Relaxed crystal structures

BaYMg17 (R3m), relaxed in r2SCAN:
{"group": "R3m", "cell": {"a": 10.371, "c": 15.334}, "sites": [["Ba", "3a", 0, 0, 0.0006], ["Y", "3a", 0, 0, 0.3345], ["Mg", "3a", 0, 0, 0.5629], ["Mg", "3a", 0, 0, 0.759], ["Mg", "9b", 0.1673, 0.8327, 0.4973], ["Mg", "9b", 0.1689, 0.8311, 0.1492], ["Mg", "9b", 0.1736, 0.8264, 0.8448], ["Mg", "18c", 0.0365, 0.3658, 0.3304]]}

DyMg5Sb4 (P-3m1), relaxed in r2SCAN:
{"group": "P-3m1", "cell": {"a": 4.608, "c": 14.463}, "sites": [["Dy", "1a", 0, 0, 0], ["Mg", "1b", 0, 0, 0.5], ["Mg", "2d", "1/3", "2/3", 0.1858], ["Mg", "2d", "1/3", "2/3", 0.6762], ["Sb", "2d", "1/3", "2/3", 0.3861], ["Sb", "2d", "1/3", "2/3", 0.8795]]}

LaMg3Ru (P21/m), relaxed in r2SCAN:
{"group": "P2_1/m", "cell": {"a": 5.386, "b": 6.135, "c": 7.274, "beta": 104.65}, "sites": [["La", "2e", 0.069, 0.25, 0.408], ["Mg", "2e", 0.0268, 0.25, 0.8919], ["Mg", "4f", 0.4798, 0.5023, 0.2068], ["Ru", "2e", 0.691, 0.25, 0.5226]]}

LaMg3Ru (Pnma), relaxed in r2SCAN:
{"group": "Pnma", "cell": {"a": 9.261, "b": 4.082, "c": 12.307}, "sites": [["La", "4c", 0.3114, 0.25, 0.9834], ["Ru", "4c", 0.8285, 0.25, 0.1231], ["Mg", "4c", 0.9672, 0.25, 0.92], ["Mg", "4c", 0.1742, 0.25, 0.7268], ["Mg", "4c", 0.0745, 0.25, 0.2611]]}

Mg6PdIn3 (P21/m), relaxed in r2SCAN:
{"group": "P2_1/m", "cell": {"a": 9.306, "b": 4.518, "c": 10.038, "beta": 95.75}, "sites": [["Mg", "2e", 0.0546, 0.25, 0.3844], ["Mg", "2e", 0.1424, 0.25, 0.6942], ["Mg", "2e", 0.1994, 0.25, 0.9874], ["Mg", "2e", 0.4454, 0.25, 0.5944], ["Mg", "2e", 0.6685, 0.25, 0.196], ["Mg", "2e", 0.8781, 0.25, 0.8369], ["Pd", "2e", 0.944, 0.25, 0.1242], ["In", "2e", 0.3494, 0.25, 0.2841], ["In", "2e", 0.544, 0.25, 0.9004], ["In", "2e", 0.7604, 0.25, 0.5052]]}

Mg6PdIn3 (P4/mmm), relaxed in r2SCAN:
{"group": "P4/mmm", "cell": {"a": 3.234, "c": 20.263}, "sites": [["Pd", "1a", 0, 0, 0], ["Mg", "2h", 0.5, 0.5, 0.0733], ["Mg", "2g", 0, 0, 0.1808], ["In", "2h", 0.5, 0.5, 0.2862], ["Mg", "2g", 0, 0, 0.3929], ["In", "1d", 0.5, 0.5, 0.5]]}

YMg3Ru (Pnma), relaxed in r2SCAN:
{"group": "Pnma", "cell": {"a": 9.128, "b": 4.113, "c": 11.756}, "sites": [["Y", "4c", 0.3115, 0.25, 0.9887], ["Ru", "4c", 0.8343, 0.25, 0.1284], ["Mg", "4c", 0.9679, 0.25, 0.9203], ["Mg", "4c", 0.1778, 0.25, 0.7242], ["Mg", "4c", 0.0718, 0.25, 0.2726]]}

PrMg3Ru (P21/m), no spin, relaxed in r2SCAN:
{"group": "P2_1/m", "cell": {"a": 5.428, "b": 6.017, "c": 7.36, "beta": 107.2}, "sites": [["Pr", "2e", 0.0963, 0.25, 0.4085], ["Mg", "2e", 0.0225, 0.25, 0.8803], ["Mg", "4f", 0.4892, 0.5007, 0.2059], ["Ru", "2e", 0.6594, 0.25, 0.5293]]}
